Relaxed structures: Im-3m V(100) on F-43m ZnTe(100)

4 cells of V(100) on 2 of ZnTe(100), with [010] along [001]; the film is strained by +2.1% and +2.1% in the plane and −2.0% along its normal. The learned potential PET-MAD placed the film on the substrate, for up to three pairs of terminations. DFT then relaxed up to 6 Å on each side of the interface, with the rest of the substrate held and the rest of the film rigid, and the same atoms of each slab alone.

The interface (Te12V32Zn12), relaxed in r2SCAN+rVV10:
56
Lattice="4.303 4.303 0 -4.303 4.303 0 0 0 40.32" pbc="T T F"
Zn -0.003 0.005 6.589
Te 0.002 2.439 6.637
Te 0.004 6.177 6.633
Zn -2.15 2.154 8.228
Zn -2.147 6.455 8.226
Te -2.165 4.304 9.764
Te 2.165 4.303 9.763
Zn 0 0 11.288
Zn 0 4.303 11.288
Te 0 2.151 12.81
Te 0 6.455 12.81
Zn -2.151 2.151 14.331
Zn 2.151 2.151 14.331
Te -2.151 4.303 15.852
Te 2.151 4.303 15.852
Zn 0 0 17.374
Zn 0 4.303 17.374
Te 0.074 2.153 18.872
Te -0.168 6.456 18.933
Zn 2.1 6.464 20.131
Zn 2.037 2.158 20.712
Te -1.871 4.088 22.035
Te 2.43 4.533 22.029
Zn 0.188 2.157 22.521
V -1.796 6.465 23.556
V -4.053 4.156 23.8
V 0.255 4.459 23.802
V -2.013 2.155 23.988
V 0.199 2.164 25.148
V -1.978 4.329 25.14
V 2.325 4.3 25.146
V 0.153 6.466 25.149
V -2.044 6.472 26.543
V -4.171 4.336 26.572
V 0.13 4.306 26.573
V -1.989 2.17 26.654
V 0.125 2.175 28.061
V -2.044 4.336 28.059
V 2.259 4.319 28.059
V 0.094 6.479 28.093
V -2.055 2.179 29.497
V -4.206 4.33 29.497
V 0.097 4.33 29.497
V -2.055 6.482 29.497
V 0.096 2.178 30.992
V -2.055 4.329 30.992
V 2.248 4.329 30.992
V 0.096 6.481 30.992
V -2.056 2.175 32.467
V -4.208 4.327 32.467
V 0.095 4.327 32.467
V -2.056 6.478 32.467
V 0.094 2.172 33.751
V -2.057 4.323 33.751
V 2.246 4.323 33.751
V 0.094 6.475 33.751

The strained slab of Im-3m V(100) alone (V32), relaxed in r2SCAN+rVV10:
32
Lattice="4.303 4.303 0 -4.303 4.303 0 0 0 23.04" pbc="T T F"
V -2.034 2.173 6.592
V -4.185 4.324 6.592
V 0.118 4.324 6.592
V -2.033 6.476 6.592
V 0.12 2.175 7.833
V -2.032 4.327 7.833
V 2.271 4.327 7.833
V 0.12 6.478 7.833
V -2.029 2.178 9.31
V -4.181 4.33 9.31
V 0.122 4.33 9.31
V -2.029 6.481 9.31
V 0.126 2.181 10.801
V -2.026 4.333 10.802
V 2.277 4.333 10.801
V 0.126 6.484 10.802
V -2.023 2.183 12.224
V -4.175 4.335 12.224
V 0.128 4.335 12.224
V -2.023 6.486 12.224
V 0.127 2.182 13.719
V -2.024 4.333 13.719
V 2.279 4.333 13.719
V 0.128 6.485 13.719
V -2.025 2.179 15.194
V -4.176 4.331 15.194
V 0.127 4.331 15.194
V -2.025 6.482 15.194
V 0.126 2.176 16.477
V -2.026 4.328 16.477
V 2.277 4.328 16.477
V 0.126 6.479 16.477

The interface (Te12V32Zn12), relaxed in r2SCAN+rVV10:
56
Lattice="4.303 4.303 0 -4.303 4.303 0 0 0 43.2" pbc="T T F"
Te 0.006 6.438 6.897
Zn -1.569 6.461 8.824
Zn 1.576 6.464 8.829
Te -2.152 4.312 10.22
Te 2.153 4.307 10.218
Zn 0 0.021 11.758
Zn 0.001 4.281 11.755
Te 0 2.151 13.27
Te 0 6.455 13.27
Zn -2.151 2.151 14.791
Zn 2.151 2.151 14.791
Te -2.151 4.303 16.312
Te 2.151 4.303 16.312
Zn 0 0 17.834
Zn 0 4.303 17.834
Te 0 2.151 19.355
Te 0 6.455 19.355
Zn -2.119 2.151 20.824
Zn 2.119 2.15 20.922
Te -2.186 4.225 22.405
Te 2.117 4.379 22.404
Zn -0.152 4.983 23.992
Zn -0.151 7.923 23.993
Te 1.098 2.152 24.922
V -0.741 6.453 26.187
V -3.199 4.122 26.343
V 1.105 4.486 26.341
V -1.126 2.154 26.446
V 1.2 2.152 27.702
V -0.957 4.291 27.684
V 3.346 4.317 27.684
V 1.173 6.455 27.778
V -3.105 4.341 29.145
V 1.199 4.267 29.144
V -0.991 6.455 29.127
V -0.921 2.153 29.172
V 1.198 2.153 30.627
V -0.962 4.306 30.634
V 3.341 4.303 30.634
V 1.189 6.456 30.68
V -0.973 2.153 32.062
V -3.124 4.305 32.062
V 1.179 4.305 32.062
V -0.973 6.456 32.062
V 1.178 2.152 33.557
V -0.973 4.303 33.557
V 3.329 4.303 33.557
V 1.178 6.455 33.557
V -0.974 2.149 35.032
V -3.126 4.301 35.032
V 1.177 4.301 35.032
V -0.974 6.452 35.032
V 1.176 2.146 36.315
V -0.975 4.298 36.315
V 3.328 4.298 36.315
V 1.176 6.449 36.315
